Relaxed structures: Fm-3m PbF2(110) on R-3m KLuS2(10-14)

4 cells of PbF2(110) on 3 of KLuS2(10-14), with [1-10] along [20-2-1]; the film is strained by +2.6% and +0.0% in the plane and −1.4% along its normal. The learned potential PET-MAD placed the film on the substrate, for up to three pairs of terminations. DFT then relaxed up to 6 Å on each side of the interface, with the rest of the substrate held and the rest of the film rigid, and the same atoms of each slab alone.

The interface (72 F, 21 K, 21 Lu, 36 Pb and 42 S atoms), relaxed in r2SCAN+rVV10:
192
Lattice="0 8.5538 0 -11.7845 0 0 0 0 50.4" pbc="T T F"
S -9.817 0.157 6.923
S -5.889 0.157 6.923
S -1.961 0.157 6.923
K -11.777 6.213 6.924
K -7.849 6.213 6.924
K -3.921 6.213 6.924
Lu -7.856 1.848 7.345
Lu -3.927 1.848 7.345
Lu 0.001 1.848 7.345
S -9.817 3.73 7.301
S -5.889 3.73 7.301
S -1.961 3.73 7.301
S -11.783 1.951 9.921
S -7.854 1.951 9.921
S -3.926 1.951 9.921
Lu -9.82 3.833 9.986
Lu -5.892 3.833 9.986
Lu -1.964 3.833 9.986
K -9.818 8.043 9.98
K -5.889 8.043 9.98
K -1.961 8.043 9.98
S -7.855 5.646 10.17
S -3.927 5.646 10.17
S 0.001 5.646 10.17
S -9.82 3.783 12.697
S -5.892 3.783 12.697
S -1.964 3.783 12.697
K -7.856 1.338 12.889
K -3.928 1.338 12.889
K 0 1.338 12.889
Lu -7.856 5.615 12.889
Lu -3.928 5.615 12.889
Lu 0 5.615 12.889
S -9.82 7.447 13.081
S -5.892 7.447 13.081
S -1.964 7.447 13.081
S -7.856 5.587 15.581
S -3.928 5.587 15.581
S 0 5.587 15.581
K -9.82 3.142 15.773
K -5.892 3.142 15.773
K -1.964 3.142 15.773
Lu -9.82 7.419 15.773
Lu -5.892 7.419 15.773
Lu -1.964 7.419 15.773
S -7.856 0.697 15.965
S -3.928 0.697 15.965
S 0 0.697 15.965
S -9.82 7.391 18.466
S -5.892 7.391 18.466
S -1.964 7.391 18.466
Lu -7.856 0.669 18.658
Lu -3.928 0.669 18.658
Lu 0 0.669 18.658
K -7.856 4.946 18.658
K -3.928 4.946 18.658
K 0 4.946 18.658
S -9.82 2.501 18.85
S -5.892 2.501 18.85
S -1.964 2.501 18.85
S -0.006 0.652 21.332
S -7.862 0.651 21.358
S -3.932 0.653 21.38
Lu -9.821 2.483 21.52
Lu -5.893 2.467 21.545
Lu -1.98 2.47 21.534
K -9.816 6.759 21.534
K -5.874 6.776 21.578
K -2.002 6.768 21.564
S -7.854 4.309 21.694
S -0.018 4.313 21.67
S -3.934 4.281 21.795
S -9.853 2.486 24.203
K -11.707 0.053 24.322
S -5.948 2.461 24.272
S -1.915 2.459 24.273
Lu -11.727 4.345 24.324
Lu -7.96 4.34 24.373
K -7.966 0.065 24.506
Lu -3.932 4.243 24.527
S -5.894 6.095 24.63
S -1.981 6.098 24.635
S -9.856 6.159 24.659
K -3.899 0.049 24.889
F -7.956 4.091 26.461
F -11.746 4.231 26.471
F -3.989 3.829 26.577
F -2.217 0.009 27.038
F -11.242 0.211 26.98
F -7.968 0.117 27.141
Pb -0.916 2.063 27.145
Pb -0.694 6.608 27.073
Pb -6.503 2.247 27.239
F -5.168 8.482 27.208
Pb -6.65 6.526 27.255
F -6.195 4.315 28.482
Pb -9.578 0.089 28.998
F -11.081 2.271 29.019
F -2.165 6.373 29.007
F -8.151 2.176 29.109
F -2.236 2.183 29.146
Pb -3.886 4.296 29.134
Pb -9.524 4.356 29.107
Pb -3.646 8.534 29.099
F -4.995 2.047 29.241
F -10.976 6.386 29.174
F -5.012 6.532 29.229
F -8.28 6.503 29.294
F -10.946 4.313 31.046
F -11.063 0.072 31.134
F -8.085 0.073 31.122
F -8.179 4.295 31.072
Pb -0.731 6.454 31.14
F -5.239 0.027 31.196
F -2.117 0.035 31.199
Pb -6.64 2.142 31.164
Pb -0.735 2.194 31.157
F -5.155 4.303 31.177
F -2.175 4.322 31.192
Pb -6.647 6.482 31.177
Pb -9.576 0.04 33.209
Pb -3.684 0.04 33.209
F -11.03 2.179 33.208
F -8.125 2.179 33.208
F -5.138 2.179 33.208
F -2.232 2.179 33.208
Pb -9.576 4.316 33.209
Pb -3.684 4.316 33.209
F -11.03 6.456 33.208
F -8.125 6.456 33.208
F -5.138 6.456 33.208
F -2.232 6.456 33.208
F -11.071 0.04 35.264
F -8.084 0.041 35.263
F -5.179 0.04 35.264
F -2.192 0.041 35.263
Pb -6.63 2.178 35.264
Pb -0.738 2.178 35.264
F -11.071 4.317 35.264
F -8.084 4.317 35.263
F -5.179 4.317 35.264
F -2.192 4.317 35.263
Pb -6.63 6.455 35.264
Pb -0.738 6.455 35.264
Pb -9.576 0.04 37.32
Pb -3.684 0.04 37.32
F -11.03 2.179 37.318
F -8.125 2.179 37.319
F -5.138 2.179 37.318
F -2.232 2.179 37.319
Pb -9.576 4.316 37.32
Pb -3.684 4.316 37.32
F -11.03 6.456 37.318
F -8.125 6.456 37.319
F -5.138 6.456 37.318
F -2.232 6.456 37.319
F -8.061 0.039 39.35
F -2.169 0.039 39.35
Pb -6.631 2.174 39.34
Pb -0.739 2.174 39.34
F -8.061 4.316 39.35
F -2.169 4.316 39.35
Pb -6.631 6.451 39.34
Pb -0.739 6.451 39.34
F -11.088 0.036 39.352
F -5.196 0.036 39.352
F -11.088 4.313 39.352
F -5.196 4.313 39.352
F -11.1 2.168 41.541
F -8.053 2.169 41.542
F -5.208 2.168 41.541
F -2.161 2.169 41.542
F -11.1 6.445 41.541
F -8.053 6.446 41.542
F -5.208 6.445 41.541
F -2.161 6.446 41.542
Pb -9.575 0.025 41.559
Pb -3.683 0.025 41.559
Pb -9.575 4.302 41.559
Pb -3.683 4.302 41.559
F -7.997 0.069 43.35
F -2.105 0.069 43.35
F -7.997 4.346 43.35
F -2.105 4.346 43.35
F -11.143 0.076 43.351
F -5.251 0.076 43.351
Pb -6.628 2.067 43.409
Pb -0.736 2.067 43.409
F -11.143 4.353 43.351
F -5.251 4.353 43.351
Pb -6.628 6.344 43.409
Pb -0.736 6.344 43.409

The strained slab of Fm-3m PbF2(110) alone (72 F and 36 Pb atoms), relaxed in r2SCAN+rVV10:
108
Lattice="0 8.5538 0 -11.7845 0 0 0 0 30.24" pbc="T T F"
Pb -6.65 2.092 7.013
Pb -0.762 2.081 7.013
Pb -6.65 6.359 7.012
Pb -0.766 6.36 7.011
F -11.18 0.07 7.071
F -8.03 0.076 7.056
F -5.282 0.082 7.077
F -2.13 0.073 7.07
F -11.173 4.353 7.07
F -8.016 4.353 7.078
F -5.285 4.356 7.082
F -2.135 4.351 7.071
Pb -9.604 0.028 8.846
Pb -3.709 0.035 8.853
F -11.123 2.167 8.857
F -8.08 2.168 8.858
F -5.227 2.176 8.86
F -2.189 2.166 8.861
Pb -9.596 4.306 8.851
Pb -3.707 4.31 8.854
F -11.121 6.442 8.853
F -8.073 6.444 8.858
F -2.196 6.447 8.86
F -5.231 6.453 8.857
F -11.115 0.04 11.045
F -2.189 0.051 11.041
F -5.23 4.312 11.049
F -5.236 0.037 11.057
F -8.09 0.051 11.052
Pb -6.658 2.183 11.065
Pb -0.76 2.182 11.061
F -11.115 4.316 11.056
F -8.086 4.331 11.055
F -2.187 4.324 11.063
Pb -6.657 6.459 11.063
Pb -0.761 6.46 11.063
Pb -9.604 0.045 13.071
Pb -3.711 0.045 13.071
F -11.058 2.184 13.069
F -8.152 2.184 13.07
F -5.166 2.184 13.069
F -2.26 2.184 13.07
Pb -9.604 4.322 13.071
Pb -3.711 4.322 13.071
F -11.058 6.461 13.069
F -8.152 6.461 13.07
F -5.166 6.461 13.069
F -2.26 6.461 13.07
F -11.098 0.045 15.125
F -8.112 0.046 15.124
F -5.206 0.045 15.125
F -2.22 0.046 15.124
Pb -6.657 2.183 15.126
Pb -0.765 2.183 15.126
F -11.098 4.322 15.125
F -8.112 4.323 15.124
F -5.206 4.322 15.125
F -2.22 4.323 15.124
Pb -6.657 6.46 15.126
Pb -0.765 6.46 15.126
Pb -9.604 0.045 17.181
Pb -3.711 0.045 17.181
F -11.058 2.184 17.18
F -8.152 2.184 17.18
F -5.166 2.184 17.18
F -2.26 2.184 17.18
Pb -9.604 4.322 17.181
Pb -3.711 4.322 17.181
F -11.058 6.461 17.18
F -8.152 6.461 17.18
F -5.166 6.461 17.18
F -2.26 6.461 17.18
F -11.116 0.041 19.214
F -8.089 0.044 19.212
F -5.223 0.041 19.214
F -2.196 0.044 19.212
Pb -6.659 2.179 19.202
Pb -0.767 2.179 19.202
F -11.116 4.318 19.214
F -8.089 4.321 19.212
F -5.223 4.318 19.214
F -2.196 4.321 19.212
Pb -6.659 6.456 19.202
Pb -0.767 6.456 19.202
Pb -9.603 0.03 21.421
Pb -3.711 0.03 21.421
F -11.127 2.173 21.402
F -8.081 2.174 21.404
F -5.235 2.173 21.402
F -2.189 2.174 21.404
Pb -9.603 4.307 21.421
Pb -3.711 4.307 21.421
F -11.127 6.45 21.402
F -5.235 6.45 21.402
F -8.081 6.451 21.404
F -2.189 6.451 21.404
F -11.171 0.082 23.213
F -8.025 0.074 23.212
F -5.279 0.082 23.213
F -2.133 0.074 23.212
F -11.171 4.358 23.213
F -8.025 4.351 23.212
F -5.279 4.358 23.213
F -2.133 4.351 23.212
Pb -6.656 2.072 23.27
Pb -0.764 2.072 23.27
Pb -6.656 6.349 23.27
Pb -0.764 6.349 23.27
